Relaxed point defects in Nd3BiO6 (Ia-3)

Each is one defect in a periodic cell, named by the atoms that it adds and removes. Nearby atoms may have rearranged, and its site needn't be the most stable one. Unless it was free, the lattice is the bulk crystal's, which may come from another functional.

Bi in place of one O atom (Bi9Nd24O47, charge +1), loosely relaxed in r2SCAN:
80
Lattice="0 0 -11.1305 0 11.1305 0 11.1305 0 0" pbc="T T T"
Nd 2.785 10.771 -11.123
Nd 5.559 2.774 -10.781
Nd 11.124 8.372 -10.832
O 1.051 4.137 -9.879
O 7.217 4.234 -9.933
O 9.505 9.78 -9.903
O 4.053 1.175 -9.779
O 1.68 7.018 -9.831
O 4.221 9.204 -9.838
O 7.022 0.991 -9.66
O 9.894 1.744 -9.736
O 4.139 4.564 -9.699
O 6.812 7.322 -9.746
O 9.811 6.772 -9.582
O 1.308 9.952 -9.528
Nd 5.45 10.688 -8.63
Bi 2.461 2.838 -8.5
Bi 8.383 2.65 -8.414
Nd 5.82 5.611 -8.407
Nd 0.229 5.619 -8.333
Bi 8.42 8.261 -8.304
Bi 2.666 8.357 -8.315
Nd 10.799 11.1 -8.343
Bi 5.24 2.472 -7.602
O 9.664 4.305 -7.272
O 4.155 6.844 -7.28
O 7.057 9.787 -7.266
O 1.387 1.218 -7.217
O 1.604 4.181 -6.888
O 9.999 9.513 -6.868
O 9.474 1.343 -6.814
O 7.216 6.881 -6.809
O 1.151 7.161 -6.85
O 4.11 9.963 -6.823
O 6.394 4.093 -6.539
Nd 11.096 2.774 -5.902
Nd 5.576 8.345 -5.92
Nd 2.816 0.339 -5.558
Nd 2.79 5.873 -5.592
Nd 8.359 10.79 -5.559
Nd 8.297 5.216 -5.54
Nd 0.01 8.357 -5.196
Nd 5.643 2.862 -4.648
O 9.457 6.906 -4.399
O 1.687 9.835 -4.432
O 9.943 3.951 -4.259
O 4.356 7.204 -4.281
O 6.777 9.481 -4.259
O 7.358 1.335 -4.24
O 1.2 1.658 -4.236
O 3.805 4.256 -4.219
O 4.254 1.138 -3.92
O 1.39 6.804 -3.88
O 9.781 9.906 -3.849
O 6.996 4.449 -3.69
Nd 0.381 0.01 -2.797
Nd 10.786 5.587 -2.82
Bi 8.356 8.316 -2.821
Bi 2.813 8.39 -2.838
Nd 5.949 11.08 -2.767
Bi 2.731 2.807 -2.707
Bi 8.44 2.773 -2.708
Nd 5.168 5.63 -2.735
O 9.864 1.241 -1.672
O 1.333 4.308 -1.745
O 6.877 6.778 -1.628
O 4.261 9.934 -1.625
O 6.812 1.702 -1.386
O 4.316 3.884 -1.365
O 9.902 7.27 -1.407
O 1.259 9.445 -1.398
O 3.848 6.976 -1.284
O 9.519 4.261 -1.21
O 7.256 9.745 -1.237
O 1.659 1.341 -1.137
Nd 11.127 2.821 -0.351
Nd 5.574 8.313 -0.398
Nd 8.425 0.262 -0.094
Nd 2.713 5.342 -0.056
Nd 8.34 5.905 -0.017

Bi in place of one O atom (Bi9Nd24O47, charge +3), loosely relaxed in r2SCAN:
80
Lattice="0 0 -11.1305 0 11.1305 0 11.1305 0 0" pbc="T T T"
Nd 2.816 5.208 -11.073
Nd 2.79 10.79 -11.129
Nd 5.717 2.729 -10.913
Nd 0.037 8.337 -10.826
O 7.165 4.273 -9.935
O 9.5 9.737 -9.913
O 4.09 1.267 -9.756
O 1.075 4.113 -9.838
O 1.766 6.985 -9.787
O 6.863 7.417 -9.801
O 4.251 9.239 -9.835
O 7.068 1.015 -9.686
O 9.921 1.768 -9.723
O 9.842 6.748 -9.594
O 1.307 9.973 -9.536
O 4.274 4.162 -9.253
Nd 5.497 10.714 -8.661
Bi 2.111 2.615 -8.454
Bi 8.41 2.657 -8.407
Nd 5.915 5.81 -8.408
Nd 10.753 11.068 -8.354
Nd 0.221 5.613 -8.305
Bi 8.478 8.303 -8.318
Bi 2.652 8.381 -8.326
Bi 4.982 2.623 -7.878
O 4.164 6.918 -7.318
O 7.097 9.811 -7.288
O 9.643 4.304 -7.243
O 1.25 1.092 -7.06
O 1.542 4.081 -6.886
O 1.175 7.152 -6.867
O 10.012 9.488 -6.872
O 9.419 1.349 -6.827
O 7.191 6.908 -6.788
O 4.233 10.178 -6.779
O 6.273 4.109 -6.749
Nd 5.565 8.416 -5.908
Nd 11.021 2.759 -5.827
Nd 2.806 5.875 -5.614
Nd 2.761 0.294 -5.475
Nd 8.282 5.25 -5.54
Nd 8.386 10.766 -5.546
Nd 0.02 8.33 -5.191
Nd 5.632 2.897 -4.826
O 9.47 6.882 -4.41
O 1.708 9.791 -4.356
O 7.3 1.352 -4.347
O 4.33 7.233 -4.284
O 6.803 9.475 -4.265
O 9.902 3.96 -4.227
O 3.823 4.25 -4.228
O 1.218 1.721 -4.142
O 4.252 1.223 -3.969
O 1.392 6.76 -3.934
O 9.811 9.907 -3.85
O 6.918 4.394 -3.766
Bi 8.44 2.774 -2.757
Nd 10.813 5.594 -2.811
Bi 2.785 8.335 -2.789
Bi 8.365 8.32 -2.819
Nd 0.379 11.129 -2.752
Nd 5.936 11.087 -2.833
Bi 2.736 2.802 -2.706
Nd 5.152 5.637 -2.735
O 9.863 1.261 -1.685
O 6.885 6.785 -1.671
O 4.236 9.933 -1.681
O 1.395 4.382 -1.628
O 6.844 1.634 -1.441
O 9.928 7.266 -1.408
O 1.264 9.471 -1.355
O 7.254 9.758 -1.282
O 4.372 3.945 -1.243
O 9.479 4.243 -1.24
O 3.844 6.903 -1.199
O 1.671 1.369 -1.125
Nd 11.112 2.836 -0.365
Nd 5.57 8.336 -0.44
Nd 8.451 0.228 -0.131
Nd 8.351 5.927 -0.045

Bi in place of one O atom (Bi9Nd24O47, charge +5), loosely relaxed in r2SCAN:
80
Lattice="0 0 -11.1305 0 11.1305 0 11.1305 0 0" pbc="T T T"
Nd 5.616 2.839 -11.011
Nd 11.101 8.365 -10.817
O 6.982 4.389 -10.063
O 4.116 9.089 -9.896
O 4.293 1.125 -9.761
O 9.904 1.667 -9.773
O 1.088 3.964 -9.783
O 1.694 6.957 -9.822
O 9.359 9.715 -9.806
O 6.82 7.503 -9.696
O 9.827 6.708 -9.603
O 1.25 9.993 -9.555
O 6.858 1.432 -9.077
O 4.321 3.916 -9.021
Nd 5.488 10.385 -8.7
Bi 2.208 2.744 -8.441
Bi 8.615 2.888 -8.378
Nd 5.887 5.747 -8.377
Nd 0.237 5.646 -8.306
Bi 8.509 8.245 -8.271
Bi 2.596 8.35 -8.338
Nd 10.755 11.088 -8.328
Bi 5.224 2.277 -7.98
O 4.111 6.891 -7.341
O 7.116 9.728 -7.269
O 1.262 1.187 -7.105
O 9.8 4.419 -7.063
O 6.57 3.724 -6.99
O 1.659 4.093 -6.885
O 4.224 10.11 -6.881
O 9.378 1.486 -6.848
O 1.116 7.137 -6.848
O 10.011 9.561 -6.825
O 7.058 6.748 -6.685
Nd 5.571 8.356 -5.867
Nd 11.07 2.778 -5.786
Nd 2.782 5.905 -5.587
Nd 2.745 0.243 -5.512
Nd 8.326 5.249 -5.462
Nd 8.367 10.796 -5.547
Nd 11.113 8.335 -5.178
Nd 5.672 2.858 -4.89
O 9.448 6.88 -4.358
O 1.674 9.796 -4.385
O 7.303 1.36 -4.267
O 3.871 4.22 -4.33
O 4.309 7.225 -4.28
O 6.788 9.508 -4.266
O 1.238 1.679 -4.152
O 9.891 3.866 -4.117
O 4.252 1.214 -4.019
O 1.372 6.767 -3.885
O 9.779 9.918 -3.857
O 6.913 4.335 -3.762
Bi 2.723 2.754 -2.78
Nd 5.145 5.627 -2.786
Nd 10.788 5.607 -2.762
Bi 2.767 8.336 -2.789
Bi 8.361 8.361 -2.798
Nd 0.354 11.089 -2.752
Nd 5.93 11.076 -2.787
Bi 8.423 2.777 -2.72
O 6.857 6.781 -1.695
O 4.241 9.916 -1.656
O 9.809 1.151 -1.585
O 1.348 4.362 -1.629
O 9.901 7.294 -1.4
O 6.812 1.559 -1.277
O 4.297 4.004 -1.264
O 3.806 6.893 -1.255
O 1.25 9.457 -1.35
O 1.706 1.369 -1.173
O 9.474 4.235 -1.185
O 7.258 9.778 -1.209
Nd 5.557 8.295 -0.465
Nd 11.094 2.77 -0.392
Nd 2.716 5.267 -0.059
Nd 8.314 5.939 -0.059
Nd 8.382 0.298 -0.023
Nd 2.781 10.763 -0.01

Bi in place of one O atom (Bi9Nd24O47, charge -1), loosely relaxed in r2SCAN:
80
Lattice="0 0 -11.1305 0 11.1305 0 11.1305 0 0" pbc="T T T"
Nd 8.372 5.882 -11.067
Nd 11.113 8.322 -10.761
Nd 5.575 2.868 -10.749
O 4.002 1.183 -10.245
O 4.706 5.059 -10.139
O 9.458 9.76 -9.923
O 1.24 3.977 -9.804
O 7.391 4.179 -9.784
O 1.686 6.946 -9.833
O 4.308 9.355 -9.813
O 9.847 1.713 -9.735
O 6.875 7.301 -9.722
O 6.907 1.101 -9.584
O 1.302 9.882 -9.463
O 9.825 6.754 -9.449
Bi 2.126 2.007 -9.011
Nd 5.298 10.991 -8.532
Nd 0.34 5.509 -8.27
Nd 5.927 5.584 -8.309
Bi 2.718 8.332 -8.305
Bi 8.364 8.296 -8.306
Nd 10.686 11.08 -8.33
Bi 8.264 2.734 -8.247
Bi 4.339 2.92 -7.551
O 9.685 4.283 -7.282
O 6.945 9.901 -7.265
O 4.223 6.828 -7.232
O 1.229 1.064 -7.113
O 1.228 7.224 -6.89
O 9.941 9.45 -6.835
O 4.001 9.938 -6.776
O 9.445 1.26 -6.728
O 6.835 3.939 -6.671
O 7.265 6.95 -6.726
O 1.337 4.334 -6.541
Nd 5.55 8.378 -5.915
Nd 11.072 2.735 -5.837
Nd 2.826 5.768 -5.602
Nd 2.759 0.349 -5.51
Nd 8.377 5.233 -5.528
Nd 8.354 10.737 -5.527
Nd 0.034 8.324 -5.203
Nd 5.706 2.868 -4.866
O 1.635 9.815 -4.41
O 9.509 6.916 -4.311
O 7.348 1.317 -4.23
O 1.158 1.589 -4.202
O 9.918 3.927 -4.184
O 3.901 4.241 -4.168
O 4.413 7.19 -4.234
O 6.76 9.46 -4.202
O 4.313 1.164 -3.959
O 1.412 6.753 -3.885
O 6.966 4.439 -3.758
O 9.755 9.854 -3.825
Bi 2.838 8.315 -2.882
Nd 10.819 5.557 -2.779
Bi 8.357 8.299 -2.766
Nd 0.335 11.093 -2.781
Bi 2.765 2.79 -2.703
Bi 8.409 2.773 -2.688
Nd 5.193 5.587 -2.702
Nd 5.941 11.1 -2.726
O 9.802 1.219 -1.655
O 1.353 4.278 -1.696
O 4.27 9.859 -1.681
O 6.899 6.73 -1.564
O 4.278 3.802 -1.383
O 1.196 9.358 -1.401
O 6.809 1.726 -1.335
O 3.807 6.971 -1.311
O 9.905 7.209 -1.334
O 1.616 1.267 -1.204
O 9.531 4.232 -1.171
O 7.229 9.745 -1.178
Nd 11.118 2.743 -0.33
Nd 5.574 8.267 -0.323
Nd 2.755 10.636 -0.091
Nd 8.349 0.325 -0.001
Nd 2.786 5.32 -0.008

Bi in place of one O atom (Bi9Nd24O47, charge -3), loosely relaxed in r2SCAN:
80
Lattice="0 0 -11.1305 0 11.1305 0 11.1305 0 0" pbc="T T T"
Nd 8.416 5.898 -11.078
Nd 2.751 10.801 -11.117
Nd 5.584 2.864 -10.792
Nd 0.029 8.302 -10.768
O 4.462 0.955 -10.539
O 4.646 5.011 -10.09
O 1.066 4.21 -10.033
O 9.459 9.722 -9.984
O 9.859 1.678 -9.86
O 7.399 4.214 -9.842
O 1.761 6.981 -9.828
O 6.862 7.275 -9.758
O 4.299 9.32 -9.809
O 7.045 1.134 -9.485
O 1.28 9.851 -9.462
O 9.876 6.734 -9.44
Bi 1.58 2.291 -8.676
Nd 5.32 11.026 -8.603
Nd 10.665 11.048 -8.364
Bi 8.339 2.76 -8.318
Nd 5.909 5.55 -8.322
Bi 8.363 8.285 -8.324
Bi 2.721 8.365 -8.332
Nd 0.376 5.485 -8.209
Bi 4.166 2.844 -7.632
O 9.705 4.342 -7.284
O 6.976 9.89 -7.296
O 4.253 6.838 -7.216
O 1.116 0.682 -6.893
O 1.242 7.311 -6.903
O 9.889 9.418 -6.86
O 9.402 1.281 -6.779
O 6.873 3.916 -6.762
O 7.276 6.94 -6.758
O 4.098 9.958 -6.773
O 1.125 4.612 -6.122
Nd -0.001 2.696 -5.855
Nd 5.582 8.388 -5.935
Nd 8.407 5.227 -5.579
Nd 8.348 10.757 -5.551
Nd 2.825 0.293 -5.523
Nd 2.836 5.879 -5.535
Nd 0.049 8.363 -5.214
Nd 5.701 2.899 -4.977
O 9.51 6.933 -4.351
O 1.688 9.806 -4.353
O 7.321 1.337 -4.276
O 1.236 1.634 -4.173
O 9.875 3.863 -4.215
O 3.954 4.289 -4.211
O 4.436 7.274 -4.203
O 6.782 9.484 -4.195
O 4.356 1.218 -3.964
O 1.394 6.839 -3.854
O 9.787 9.897 -3.868
O 6.957 4.464 -3.835
Nd 10.833 5.543 -2.868
Bi 2.81 2.797 -2.768
Bi 8.373 8.324 -2.768
Bi 2.835 8.384 -2.801
Nd 0.373 11.114 -2.79
Nd 5.93 0.012 -2.705
Bi 8.404 2.793 -2.729
Nd 5.232 5.617 -2.727
O 1.382 4.291 -1.815
O 9.801 1.229 -1.732
O 4.24 9.893 -1.683
O 6.949 6.766 -1.598
O 4.336 3.858 -1.418
O 9.957 7.199 -1.371
O 1.211 9.418 -1.368
O 1.647 1.307 -1.256
O 6.851 1.717 -1.339
O 3.861 6.976 -1.291
O 9.527 4.249 -1.232
O 7.236 9.751 -1.198
Nd 0.025 2.767 -0.398
Nd 5.564 8.301 -0.328
Nd 2.789 5.313 -0.05
Nd 8.367 0.347 -0.025

Bi in place of one O atom (Bi9Nd24O47, charge +2, atomic moments summing to 0.8 μB), loosely relaxed in r2SCAN:
80
Lattice="0 0 -11.1305 0 11.1305 0 11.1305 0 0" pbc="T T T"
Nd 2.777 5.271 -11.114
Nd 2.793 10.781 -11.118
Nd 5.624 2.763 -10.845
Nd 0.02 8.358 -10.826
O 1.046 4.142 -9.866
O 7.202 4.245 -9.928
O 9.502 9.764 -9.908
O 1.725 7.006 -9.807
O 6.835 7.364 -9.78
O 4.247 9.226 -9.838
O 7.054 1.012 -9.655
O 4.08 1.22 -9.744
O 9.905 1.759 -9.73
O 9.823 6.769 -9.583
O 4.189 4.39 -9.524
O 1.309 9.967 -9.532
Nd 5.476 10.699 -8.633
Bi 2.258 2.734 -8.49
Bi 8.391 2.645 -8.414
Nd 5.869 5.723 -8.421
Nd 0.22 5.624 -8.313
Bi 8.45 8.29 -8.314
Bi 2.663 8.369 -8.315
Nd 10.778 11.088 -8.347
Bi 5.095 2.539 -7.736
O 4.162 6.886 -7.298
O 7.079 9.804 -7.265
O 9.657 4.311 -7.249
O 1.322 1.164 -7.138
O 1.563 4.135 -6.887
O 1.171 7.164 -6.86
O 10.009 9.493 -6.873
O 9.451 1.339 -6.816
O 7.206 6.898 -6.804
O 4.162 10.051 -6.8
O 6.338 4.101 -6.66
Nd 11.052 2.768 -5.862
Nd 5.573 8.377 -5.908
Nd 2.8 5.869 -5.607
Nd 2.783 0.31 -5.515
Nd 8.284 5.233 -5.549
Nd 8.38 10.773 -5.546
Nd 0.017 8.339 -5.19
Nd 5.641 2.875 -4.749
O 9.461 6.891 -4.406
O 1.697 9.811 -4.387
O 7.33 1.343 -4.298
O 4.343 7.212 -4.284
O 6.796 9.473 -4.255
O 1.207 1.687 -4.187
O 9.911 3.946 -4.236
O 3.817 4.247 -4.229
O 4.259 1.177 -3.958
O 1.39 6.777 -3.913
O 9.803 9.903 -3.845
O 6.952 4.415 -3.739
Nd 0.384 0.004 -2.767
Nd 10.8 5.587 -2.818
Bi 8.364 8.318 -2.816
Bi 2.8 8.358 -2.808
Nd 5.944 11.084 -2.8
Bi 2.734 2.808 -2.706
Bi 8.436 2.776 -2.733
Nd 5.162 5.633 -2.739
O 9.862 1.25 -1.679
O 1.364 4.339 -1.695
O 6.885 6.778 -1.652
O 4.247 9.933 -1.658
O 6.817 1.663 -1.405
O 9.922 7.263 -1.403
O 1.269 9.455 -1.371
O 4.342 3.912 -1.318
O 7.257 9.753 -1.257
O 9.497 4.251 -1.228
O 3.848 6.936 -1.24
O 1.669 1.355 -1.122
Nd 11.117 2.829 -0.362
Nd 5.574 8.326 -0.423
Nd 8.433 0.253 -0.112
Nd 8.35 5.916 -0.031

Bi in place of one O atom (Bi9Nd24O47, charge +4, atomic moments summing to 0.8 μB), loosely relaxed in r2SCAN:
80
Lattice="0 0 -11.1305 0 11.1305 0 11.1305 0 0" pbc="T T T"
Nd 2.787 5.206 -11.095
Nd 5.689 2.749 -10.988
Nd 0.007 8.328 -10.813
O 7.071 4.297 -9.96
O 9.442 9.715 -9.866
O 4.182 1.227 -9.795
O 1.074 3.994 -9.774
O 1.738 6.95 -9.786
O 6.854 7.427 -9.768
O 4.209 9.181 -9.843
O 9.949 1.722 -9.726
O 9.839 6.707 -9.593
O 7.034 1.13 -9.483
O 1.287 9.966 -9.535
O 4.234 4.118 -9.162
Nd 5.468 10.606 -8.653
Bi 2.167 2.695 -8.407
Bi 8.509 2.708 -8.4
Nd 5.901 5.81 -8.39
Nd 0.221 5.618 -8.289
Bi 8.486 8.271 -8.292
Bi 2.621 8.354 -8.324
Nd 10.755 11.049 -8.333
Bi 5.121 2.561 -7.972
O 4.138 6.909 -7.309
O 7.092 9.757 -7.287
O 9.71 4.338 -7.164
O 1.248 1.147 -7.1
O 1.602 4.085 -6.854
O 1.141 7.145 -6.853
O 9.399 1.375 -6.826
O 6.391 3.977 -6.83
O 10.004 9.492 -6.846
O 4.224 10.165 -6.787
O 7.132 6.852 -6.74
Nd 5.555 8.388 -5.878
Nd 11.024 2.758 -5.802
Nd 2.791 5.891 -5.582
Nd 2.737 0.272 -5.474
Nd 8.29 5.241 -5.503
Nd 8.37 10.753 -5.542
Nd 11.125 8.32 -5.167
Nd 5.631 2.864 -4.848
O 9.439 6.879 -4.366
O 1.694 9.778 -4.356
O 7.279 1.329 -4.328
O 3.839 4.233 -4.269
O 4.315 7.226 -4.262
O 6.795 9.466 -4.251
O 9.898 3.927 -4.183
O 1.203 1.69 -4.143
O 4.222 1.219 -3.957
O 1.366 6.747 -3.906
O 6.908 4.345 -3.765
O 9.795 9.903 -3.849
Bi 8.439 2.743 -2.751
Nd 5.148 5.621 -2.75
Nd 10.792 5.587 -2.775
Bi 2.768 8.318 -2.768
Bi 8.361 8.325 -2.79
Nd 5.924 11.062 -2.812
Bi 2.716 2.779 -2.736
Nd 0.359 11.098 -2.741
O 6.873 6.773 -1.674
O 4.222 9.905 -1.673
O 9.834 1.199 -1.622
O 1.36 4.379 -1.587
O 6.841 1.594 -1.4
O 9.908 7.26 -1.387
O 4.334 3.946 -1.259
O 1.251 9.454 -1.339
O 9.45 4.21 -1.219
O 3.83 6.875 -1.202
O 7.234 9.772 -1.229
O 1.685 1.36 -1.146
Nd 11.1 2.796 -0.381
Nd 5.561 8.311 -0.439
Nd 8.397 0.254 -0.046
Nd 8.327 5.911 -0.039
Nd 2.788 10.774 -0.002

Bi in place of one O atom (Bi9Nd24O47, charge -2, atomic moments summing to 0.7 μB), loosely relaxed in r2SCAN:
80
Lattice="0 0 -11.1305 0 11.1305 0 11.1305 0 0" pbc="T T T"
Nd 8.388 5.903 -11.081
Nd 5.598 2.869 -10.797
Nd 0.01 8.333 -10.772
O 4.374 1.004 -10.507
O 4.709 5.063 -10.136
O 9.455 9.748 -9.95
O 1.176 4.109 -9.923
O 9.87 1.705 -9.796
O 7.414 4.209 -9.804
O 1.738 6.991 -9.828
O 4.279 9.307 -9.799
O 6.875 7.307 -9.743
O 7.014 1.141 -9.508
O 9.861 6.746 -9.475
O 1.28 9.9 -9.475
Bi 1.835 2.152 -8.755
Nd 5.305 11.024 -8.601
Bi 8.309 2.757 -8.294
Nd 0.358 5.527 -8.26
Nd 5.922 5.584 -8.329
Bi 8.359 8.296 -8.312
Bi 2.709 8.376 -8.323
Nd 10.654 11.059 -8.337
Bi 4.293 2.845 -7.639
O 9.719 4.32 -7.281
O 6.97 9.895 -7.31
O 4.224 6.853 -7.247
O 1.178 0.823 -6.968
O 1.211 7.272 -6.892
O 9.906 9.437 -6.84
O 4.066 9.977 -6.777
O 9.425 1.278 -6.746
O 6.839 3.933 -6.738
O 7.264 6.951 -6.75
O 1.314 4.424 -6.424
Nd 11.105 2.726 -5.853
Nd 5.561 8.396 -5.936
Nd 8.384 5.23 -5.566
Nd 2.82 5.851 -5.584
Nd 2.811 0.318 -5.497
Nd 8.341 10.752 -5.539
Nd 0.034 8.352 -5.201
Nd 5.704 2.884 -4.934
O 1.668 9.817 -4.381
O 7.332 1.336 -4.259
O 9.493 6.932 -4.332
O 1.2 1.629 -4.185
O 9.924 3.915 -4.219
O 3.919 4.268 -4.219
O 4.422 7.241 -4.234
O 6.753 9.495 -4.205
O 4.331 1.21 -3.947
O 1.39 6.784 -3.892
O 6.962 4.453 -3.806
O 9.766 9.892 -3.84
Nd 10.814 5.567 -2.816
Bi 8.357 8.326 -2.767
Bi 2.835 8.356 -2.835
Nd 0.361 11.115 -2.782
Nd 5.93 0.009 -2.707
Bi 2.791 2.815 -2.742
Bi 8.421 2.777 -2.72
Nd 5.207 5.605 -2.735
O 1.369 4.306 -1.757
O 9.81 1.238 -1.697
O 4.242 9.865 -1.702
O 6.917 6.757 -1.593
O 4.308 3.837 -1.413
O 9.919 7.231 -1.361
O 1.212 9.391 -1.396
O 6.868 1.743 -1.347
O 3.833 6.974 -1.315
O 1.627 1.306 -1.217
O 9.518 4.242 -1.206
O 7.224 9.764 -1.179
Nd 0.011 2.778 -0.361
Nd 5.56 8.28 -0.331
Nd 8.372 0.352 -0.009
Nd 2.8 5.323 -0.021
Nd 2.767 10.74 -0.043
